Relaxed point defects in TbIrSe3 (Pnma)

Each is one defect in a periodic cell, named by the atoms that it adds and removes. Nearby atoms may have rearranged, and its site needn't be the most stable one. Unless it was free, the lattice is the bulk crystal's, which may come from another functional.

Tb in place of one Se atom (Ir12Se35Tb13, charge +4, atomic moments summing to 0.8 μB), loosely relaxed in r2SCAN+rVV10:
60
Lattice="-7.2291 0 6.2217 0 -9.2637 6.2217 7.2291 9.2637 6.2217" pbc="T T T"
Ir 0.01 -0.065 3.112
Se 0.354 -2.34 4.094
Se 2.262 0.509 4.083
Se 2.272 4.193 4.055
Se -3.189 -2.434 5.124
Se -1.299 -5.057 5.219
Se -1.462 0.502 5.175
Tb 0.88 2.322 5.84
Ir 3.648 4.682 6.188
Ir -3.754 -0.299 6.265
Tb -0.904 -2.203 6.669
Tb 6.36 6.961 6.669
Tb -2.634 2.301 6.964
Se 1.275 -0.451 7.122
Se -6 -0.387 7.139
Se 3.337 2.33 7.112
Se 1.266 5.006 7.083
Se 1.158 -4.224 7.163
Se -2.308 -4.072 8.307
Se 0.004 -6.97 8.413
Se 4.952 5.048 8.377
Se 4.884 8.815 8.351
Se -2.444 -0.258 8.476
Se -0.369 2.315 8.579
Tb 2.764 6.863 8.807
Tb 2.738 -2.333 8.87
Tb -4.465 -2.243 8.969
Ir -7.152 -4.618 9.318
Ir -0.022 -0.092 9.325
Ir 0.003 4.725 9.306
Tb -2.599 -6.893 9.38
Ir -0.05 -4.64 9.385
Tb 4.487 2.318 9.72
Se 2.315 0.411 10.217
Se 2.274 4.147 10.222
Se 0.341 -2.351 10.305
Se 0.406 6.984 10.28
Se -4.859 -8.712 10.377
Se -4.886 -5.145 10.357
Tb -2.779 2.344 10.446
Se 3.994 -2.324 11.437
Se 5.946 0.483 11.423
Se -1.455 -5.099 11.471
Se -3.184 -2.248 11.5
Se -1.202 0.312 11.573
Se -1.159 4.319 11.559
Tb -6.477 -6.93 11.916
Tb 0.885 2.271 12.001
Ir 3.634 -0.049 12.347
Ir 3.55 4.643 12.326
Ir -3.605 -0.026 12.418
Ir -3.8 -4.429 12.519
Tb -0.826 -2.371 12.977
Se 3.333 2.3 13.202
Se 1.361 -0.507 13.365
Se 1.396 5.247 13.434
Se -2.283 -0.486 14.62
Se -0.265 2.318 14.608
Se -2.443 -4.382 14.716
Ir 0.126 -0.008 15.547

Tb in place of one Se atom (Ir12Se35Tb13, charge +2, atomic moments summing to 0.8 μB), loosely relaxed in r2SCAN+rVV10:
60
Lattice="-7.2291 0 6.2217 0 -9.2637 6.2217 7.2291 9.2637 6.2217" pbc="T T T"
Ir 0.003 -0.032 3.091
Se 2.277 0.554 4.032
Se 2.259 4.176 4.042
Se 0.327 -2.327 4.055
Se -1.275 -5.114 5.206
Se -3.2 -2.436 5.188
Se -1.413 0.465 5.206
Tb 0.875 2.322 5.837
Ir -3.759 -0.195 6.225
Ir 3.661 4.686 6.186
Tb -0.877 -2.21 6.661
Tb 6.378 6.998 6.667
Tb -2.6 2.261 7.026
Se -6.004 -0.351 7.131
Se 1.302 -0.435 7.112
Se 3.323 2.361 7.122
Se 1.27 5.006 7.095
Se 1.169 -4.21 7.198
Se -2.317 -4.077 8.311
Se -0.243 -6.975 8.362
Se 4.935 5.09 8.359
Se 4.875 8.833 8.382
Se -2.417 -0.263 8.48
Se -0.296 2.306 8.616
Tb 2.753 -2.364 8.838
Tb 2.777 6.878 8.862
Tb -4.452 -2.209 9.013
Ir 0.008 -0.097 9.321
Ir 0.016 4.713 9.326
Ir -0.079 -4.683 9.356
Tb -2.749 -6.899 9.545
Tb 4.518 2.327 9.71
Se 2.354 0.405 10.219
Se 2.301 4.135 10.235
Se -4.898 -8.737 10.325
Se -4.923 -5.1 10.253
Se 0.341 -2.376 10.256
Se 0.378 6.995 10.265
Tb -2.758 2.372 10.443
Se 4.016 -2.312 11.423
Se 5.957 0.537 11.439
Se -1.426 -5.074 11.514
Se -1.185 0.313 11.549
Se -3.286 -2.266 11.593
Se -1.14 4.332 11.582
Tb -6.302 -6.885 12.006
Tb 0.91 2.252 11.969
Ir 3.593 4.589 12.344
Ir 3.647 -0.043 12.373
Ir -3.561 0.05 12.378
Ir -3.824 -4.664 12.463
Tb -0.847 -2.392 12.911
Se 3.296 2.281 13.277
Se 1.365 -0.566 13.38
Se 1.427 5.297 13.432
Se -2.281 -0.504 14.57
Se -0.285 2.324 14.556
Se -2.439 -4.427 14.706
Ir 0.064 0.005 15.53
Ir 0.033 4.649 15.496

Ir in place of one Se atom (Ir13Se35Tb12, charge +1, atomic moments summing to 1.8 μB), relaxed in r2SCAN+rVV10:
60
Lattice="-7.2291 0 6.2217 0 -9.2637 6.2217 7.2291 9.2637 6.2217" pbc="T T T"
Ir -0.062 0.108 3.191
Se 0.15 -2.233 4.074
Se 2.267 4.019 4.143
Ir 1.999 -0.631 4.55
Se -1.264 -5.097 5.23
Se -3.275 -2.272 5.369
Se -1.339 0.464 5.385
Tb 0.837 2.211 5.838
Ir 3.677 4.707 6.238
Ir -3.678 0.077 6.268
Tb 6.336 6.981 6.654
Tb -0.877 -2.238 6.792
Se 1.289 -4.137 7.129
Se 1.424 -0.435 7.107
Se 1.278 5.031 7.13
Se -3.967 2.404 7.166
Se 3.316 2.416 7.157
Se -5.895 -0.521 7.359
Se 4.837 8.794 8.311
Se -0.269 -6.916 8.416
Se -2.263 -4.243 8.366
Se -0.449 2.362 8.41
Se 4.937 5.067 8.412
Se -2.504 -0.436 8.482
Tb -4.467 -2.607 8.779
Tb 2.793 -2.306 8.899
Tb 2.761 6.897 8.952
Ir -7.152 -4.552 9.277
Ir 0.057 -4.59 9.311
Ir -0.108 0.039 9.29
Ir -0.014 4.701 9.318
Tb -2.729 -6.984 9.737
Tb -2.884 2.115 9.83
Tb 4.486 2.285 9.777
Se 0.336 -2.278 10.219
Se 2.285 0.449 10.159
Se -4.872 -8.838 10.283
Se -4.908 -5.137 10.309
Se 2.304 4.156 10.264
Se 0.339 6.989 10.31
Se -3.322 -2.226 11.426
Se -1.376 4.001 11.389
Se -1.298 -5.12 11.467
Se 3.951 -2.283 11.472
Se -1.153 0.349 11.565
Se 5.941 0.446 11.579
Tb -6.364 -6.996 11.998
Tb 0.891 2.3 12.005
Ir 3.54 0.031 12.385
Ir -3.452 0.223 12.413
Ir 3.619 4.65 12.421
Ir -3.592 -4.511 12.455
Tb -0.843 -2.391 12.847
Se 1.224 4.999 13.248
Se 3.293 2.326 13.369
Se 1.315 -0.559 13.464
Se -2.207 -0.491 14.599
Se -0.308 2.364 14.643
Se -2.368 -4.209 14.667
Ir 0 0.07 15.652

Ir in place of one Se atom (Ir13Se35Tb12, charge +3), relaxed in r2SCAN+rVV10:
60
Lattice="-7.2291 0 6.2217 0 -9.2637 6.2217 7.2291 9.2637 6.2217" pbc="T T T"
Ir -0.133 0.128 3.241
Se 0.083 -2.245 4.097
Se 2.277 4.067 4.126
Ir 1.947 -0.621 4.513
Se -1.288 -5.118 5.204
Se -3.309 -2.254 5.42
Se -1.383 0.494 5.424
Tb 0.828 2.27 5.83
Ir 3.697 4.703 6.223
Ir -3.731 0.104 6.326
Tb 6.356 6.955 6.658
Tb -0.919 -2.231 6.847
Se 1.474 -0.4 6.954
Se 1.256 -4.132 7.145
Se 3.372 2.408 7.106
Se 1.307 5.029 7.122
Se -3.998 2.433 7.2
Se -5.831 -0.572 7.543
Se 4.815 8.812 8.307
Se -0.236 -6.929 8.44
Se -2.253 -4.271 8.366
Se -0.426 2.365 8.413
Se 4.935 5.065 8.406
Se -2.56 -0.421 8.537
Tb -4.467 -2.739 8.802
Tb 2.807 -2.325 8.874
Tb 2.767 6.893 8.987
Ir 0.021 -4.605 9.344
Ir -7.163 -4.55 9.274
Ir -0.161 0.06 9.312
Ir 0.009 4.705 9.306
Tb -2.754 -6.982 9.735
Tb -2.859 2.187 9.83
Tb 4.499 2.25 9.759
Se 2.271 0.421 10.083
Se 0.341 -2.269 10.188
Se -4.887 -8.848 10.316
Se -4.921 -5.139 10.336
Se 2.32 4.139 10.259
Se 0.325 6.992 10.296
Se -3.34 -2.215 11.423
Se -1.33 4.037 11.4
Se -1.331 -5.118 11.489
Se 3.965 -2.291 11.454
Se -1.136 0.325 11.567
Se 5.995 0.414 11.569
Tb -6.377 -6.951 11.995
Tb 0.916 2.286 11.991
Ir 3.565 0.03 12.332
Ir -3.447 0.215 12.344
Ir 3.619 4.648 12.418
Ir -3.601 -4.473 12.486
Tb -0.812 -2.402 12.833
Se 1.223 4.967 13.232
Se 3.356 2.315 13.332
Se 1.349 -0.564 13.433
Se -2.2 -0.487 14.567
Se -0.267 2.376 14.624
Se -2.353 -4.226 14.689
Ir 0.003 0.079 15.629

Ir in place of one Se atom (Ir13Se35Tb12, charge +5), loosely relaxed in r2SCAN+rVV10:
60
Lattice="-7.2291 0 6.2217 0 -9.2637 6.2217 7.2291 9.2637 6.2217" pbc="T T T"
Ir -0.123 0.197 3.233
Se 0.241 -2.224 4.036
Se 2.273 4.068 4.062
Se -1.308 -5.149 5.206
Se -3.329 -2.257 5.286
Se -1.322 0.409 5.405
Tb 0.844 2.214 5.686
Ir -3.693 0.119 6.147
Ir -3.584 -4.557 6.242
Ir 3.702 4.565 6.164
Tb -0.908 -2.319 6.658
Tb 6.393 6.931 6.692
Se 3.346 2.265 6.999
Se 1.329 -4.066 7.14
Se 1.351 -0.582 7.101
Se -3.916 2.424 7.119
Se 1.374 5.016 7.161
Se -5.733 -0.479 7.468
Se -0.354 -6.847 8.431
Se -2.276 -4.203 8.412
Se -0.201 2.307 8.37
Se 4.896 5.007 8.377
Se 4.873 8.77 8.37
Se -2.613 -0.369 8.474
Tb 2.751 6.936 8.888
Tb -4.494 -2.614 9.032
Tb 2.821 -2.28 8.961
Ir 0.089 -4.487 9.25
Ir -0.261 0.042 9.368
Ir 0.078 4.574 9.353
Tb 4.474 2.178 9.723
Tb -2.746 2.416 9.702
Tb -2.791 -6.886 9.817
Ir -4.868 0.209 9.837
Se -4.897 -8.803 10.228
Se 0.313 -2.226 10.269
Se 2.238 0.421 10.252
Se 2.392 4.166 10.278
Se 0.32 6.928 10.281
Se -5.009 -5.148 10.374
Se -1.258 -5.069 11.486
Se -3.131 -2.265 11.489
Se -1.382 0.553 11.473
Se -1.203 4.201 11.532
Se 3.913 -2.32 11.594
Se 5.959 0.369 11.612
Tb -6.405 -7.017 12.023
Ir -3.743 0.118 12.024
Tb 0.924 2.335 12.033
Ir -3.589 -4.519 12.486
Ir 3.523 0.016 12.483
Tb -0.785 -2.408 12.977
Se 1.303 5.074 13.318
Se 1.225 -0.424 13.393
Se 3.355 2.351 13.39
Se -2.252 -0.467 14.591
Se -0.292 2.332 14.644
Se -2.292 -4.19 14.664
Ir -0.004 4.699 15.496
Ir -0.021 0 15.63

Ir in place of one Se atom (Ir13Se35Tb12, charge -1), loosely relaxed in r2SCAN+rVV10:
60
Lattice="-7.2291 0 6.2217 0 -9.2637 6.2217 7.2291 9.2637 6.2217" pbc="T T T"
Ir -0.017 -4.498 3.062
Ir -0.089 0.185 3.32
Se 0.309 -2.204 4.127
Se 2.251 4.056 4.093
Se -1.322 -5.164 5.211
Se -3.251 -2.293 5.34
Se -1.361 0.464 5.411
Tb 0.926 2.056 5.666
Ir -3.673 0.054 6.235
Ir 3.623 4.658 6.155
Ir -3.581 -4.601 6.258
Tb 6.36 6.893 6.653
Tb -0.853 -2.268 6.76
Se 1.297 -4.154 7.125
Se 1.367 -0.519 7.108
Se 3.314 2.347 7.055
Se -3.952 2.38 7.149
Se 1.368 5.222 7.182
Se -5.832 -0.467 7.423
Se -0.378 2.359 8.299
Se 4.93 8.705 8.332
Se -0.352 -6.885 8.438
Se -2.31 -4.221 8.425
Se 4.861 5.046 8.389
Se -2.529 -0.412 8.478
Tb 2.793 -2.286 8.885
Tb -4.505 -2.54 8.969
Tb 2.763 6.994 8.951
Ir 0.027 -4.562 9.303
Ir -0.086 0.05 9.268
Ir 0.01 4.665 9.283
Tb 4.464 2.254 9.69
Tb -2.755 -6.908 9.829
Ir -4.794 0.149 9.843
Tb -2.811 2.257 9.792
Se 0.345 -2.255 10.227
Se 2.288 0.471 10.222
Se -4.877 -8.821 10.271
Se -5.007 -5.179 10.342
Se 2.318 4.145 10.292
Se 0.336 6.982 10.29
Se -1.285 4.161 11.447
Se -1.212 -5.093 11.51
Se -3.237 -2.262 11.46
Se 3.947 -2.281 11.478
Se -1.235 0.419 11.496
Se 5.946 0.426 11.584
Tb 0.892 2.307 12.028
Tb -6.383 -7.024 12.059
Ir -3.588 0.127 12.215
Ir -3.573 -4.593 12.418
Ir 3.574 0.027 12.452
Tb -0.843 -2.329 12.865
Se 1.257 5.026 13.306
Se 1.269 -0.434 13.427
Se 3.299 2.329 13.415
Se -2.332 -4.177 14.612
Se -2.268 -0.451 14.564
Se -0.316 2.377 14.631
Ir -0.008 0.064 15.63

Ir in place of one Se atom (Ir13Se35Tb12, charge -3), loosely relaxed in r2SCAN+rVV10:
60
Lattice="-7.2291 0 6.2217 0 -9.2637 6.2217 7.2291 9.2637 6.2217" pbc="T T T"
Ir -0.026 -4.498 3.093
Ir -0.067 0.171 3.451
Se 2.279 4.048 4.095
Se 0.336 -2.226 4.205
Se -1.391 -5.262 5.155
Se -3.232 -2.287 5.35
Se -1.395 0.468 5.475
Tb 0.923 2.028 5.633
Ir 3.634 4.664 6.15
Ir -3.721 0.055 6.211
Ir -3.576 -4.58 6.269
Tb 6.347 6.947 6.704
Tb -0.855 -2.182 6.848
Se 3.31 2.36 7.038
Se 1.26 -4.165 7.112
Se 1.421 -0.532 7.062
Se -3.969 2.404 7.147
Se 1.417 5.302 7.216
Se -5.848 -0.447 7.455
Se -0.369 2.354 8.246
Se -2.292 -4.227 8.424
Se -2.612 -0.383 8.438
Se 4.859 5.098 8.384
Se 4.966 8.787 8.438
Se -0.306 -6.919 8.496
Tb 2.781 -2.28 8.896
Tb -4.508 -2.555 8.962
Tb 2.79 7.089 8.97
Ir -0.064 0.004 9.084
Ir 0.049 -4.578 9.318
Ir 0.035 4.661 9.275
Tb 4.402 2.145 9.684
Tb -2.743 -6.993 9.811
Ir -4.782 0.126 9.798
Tb -2.798 2.21 9.766
Se 0.318 -2.254 10.166
Se -4.933 -8.778 10.257
Se -4.99 -5.184 10.343
Se 2.228 0.421 10.283
Se 2.309 4.105 10.316
Se 0.345 6.968 10.309
Se -3.224 -2.247 11.443
Se -1.206 0.408 11.396
Se -1.279 4.135 11.428
Se -1.217 -5.109 11.5
Se 3.972 -2.269 11.475
Se 5.97 0.4 11.601
Tb 0.888 2.277 12.044
Tb -6.395 -7.015 12.075
Ir -3.564 0.15 12.19
Ir -3.596 -4.557 12.424
Ir 3.635 0.024 12.474
Tb -0.826 -2.3 12.83
Se 1.241 5.036 13.32
Se 1.26 -0.39 13.41
Se 3.312 2.331 13.413
Se -2.28 -0.461 14.537
Se -2.316 -4.137 14.595
Se -0.355 2.377 14.638
Ir -0.034 0.038 15.622

Ir in place of one Se atom (Ir13Se35Tb12, charge +2, atomic moments summing to 0.9 μB), relaxed in r2SCAN+rVV10:
60
Lattice="-7.2291 0 6.2217 0 -9.2637 6.2217 7.2291 9.2637 6.2217" pbc="T T T"
Ir -0.04 0.131 3.208
Se 0.121 -2.236 4.068
Se 2.279 4.03 4.142
Ir 1.971 -0.641 4.576
Se -1.259 -5.075 5.242
Se -3.272 -2.265 5.356
Se -1.336 0.471 5.389
Tb 0.862 2.208 5.839
Ir -3.613 -4.604 6.2
Ir 3.703 4.695 6.248
Ir -3.685 0.089 6.254
Tb 6.341 6.974 6.65
Tb -0.88 -2.26 6.798
Se 1.284 -4.166 7.125
Se 1.422 -0.454 7.131
Se -3.97 2.418 7.146
Se 1.3 5.022 7.118
Se 3.38 2.411 7.172
Se -5.898 -0.513 7.358
Se 4.849 8.808 8.326
Se -0.259 -6.913 8.419
Se -2.27 -4.254 8.381
Se -0.425 2.371 8.394
Se 4.94 5.071 8.423
Se -2.497 -0.441 8.464
Tb -4.473 -2.603 8.775
Tb 2.787 -2.356 8.913
Tb 2.764 6.904 8.944
Ir 0.054 -4.584 9.322
Ir -7.15 -4.544 9.274
Ir -0.108 0.056 9.296
Ir 0.002 4.724 9.298
Tb -2.743 -6.995 9.737
Tb -2.869 2.127 9.785
Tb 4.488 2.289 9.825
Se 0.324 -2.263 10.216
Se 2.293 0.431 10.161
Se -4.89 -8.86 10.265
Se -4.913 -5.131 10.337
Se 2.301 4.148 10.273
Se 0.331 7.004 10.298
Se -3.355 -2.205 11.438
Se -1.366 3.999 11.363
Se -1.304 -5.135 11.461
Se 3.934 -2.291 11.492
Se -1.173 0.353 11.56
Se 5.925 0.441 11.587
Tb -6.377 -7.003 11.992
Tb 0.893 2.285 12.009
Ir 3.529 0.025 12.392
Ir -3.479 0.247 12.386
Ir -3.565 -4.465 12.483
Tb -0.832 -2.428 12.835
Se 1.222 5.004 13.244
Se 3.321 2.329 13.348
Se 1.289 -0.537 13.455
Se -2.21 -0.551 14.566
Se -0.307 2.384 14.634
Se -2.359 -4.249 14.692
Ir -0.035 0.1 15.651

Ir in place of one Se atom (Ir13Se35Tb12, charge -2, atomic moments summing to 0.9 μB), loosely relaxed in r2SCAN+rVV10:
60
Lattice="-7.2291 0 6.2217 0 -9.2637 6.2217 7.2291 9.2637 6.2217" pbc="T T T"
Ir -0.026 -4.501 3.088
Ir -0.078 0.175 3.396
Se 2.266 4.061 4.084
Se 0.318 -2.219 4.178
Se -1.38 -5.242 5.166
Se -3.231 -2.287 5.34
Se -1.379 0.47 5.45
Tb 0.932 2.04 5.638
Ir 3.631 4.661 6.143
Ir -3.704 0.053 6.215
Ir -3.574 -4.578 6.272
Tb 6.352 6.919 6.684
Tb -0.856 -2.201 6.824
Se 3.314 2.358 7.037
Se 1.26 -4.172 7.111
Se 1.403 -0.529 7.093
Se -3.963 2.392 7.142
Se 1.406 5.275 7.2
Se -5.842 -0.453 7.44
Se -0.361 2.354 8.266
Se -2.304 -4.22 8.43
Se -2.585 -0.39 8.448
Se 4.858 5.069 8.384
Se 4.951 8.748 8.396
Se -0.335 -6.907 8.466
Tb 2.787 -2.303 8.895
Tb -4.512 -2.543 8.97
Tb 2.78 7.049 8.964
Ir -0.083 0.022 9.166
Ir 0.031 -4.573 9.31
Ir 0.033 4.666 9.275
Tb 4.429 2.178 9.673
Tb -2.752 -6.956 9.82
Ir -4.79 0.147 9.819
Tb -2.791 2.244 9.77
Se 0.326 -2.256 10.191
Se -4.911 -8.79 10.256
Se -4.994 -5.174 10.347
Se 2.258 0.448 10.261
Se 2.318 4.12 10.311
Se 0.344 6.973 10.301
Se -1.22 0.415 11.436
Se -1.272 4.156 11.439
Se -1.219 -5.103 11.51
Se 3.961 -2.269 11.48
Se -3.23 -2.249 11.454
Se 5.967 0.396 11.597
Tb 0.895 2.288 12.043
Tb -6.396 -7.015 12.061
Ir -3.572 0.146 12.198
Ir -3.587 -4.566 12.432
Ir 3.614 0.037 12.462
Tb -0.831 -2.322 12.846
Se 1.249 5.032 13.321
Se 1.264 -0.412 13.416
Se 3.31 2.339 13.417
Se -2.272 -0.473 14.544
Se -2.323 -4.176 14.616
Se -0.336 2.375 14.635
Ir -0.026 0.046 15.624
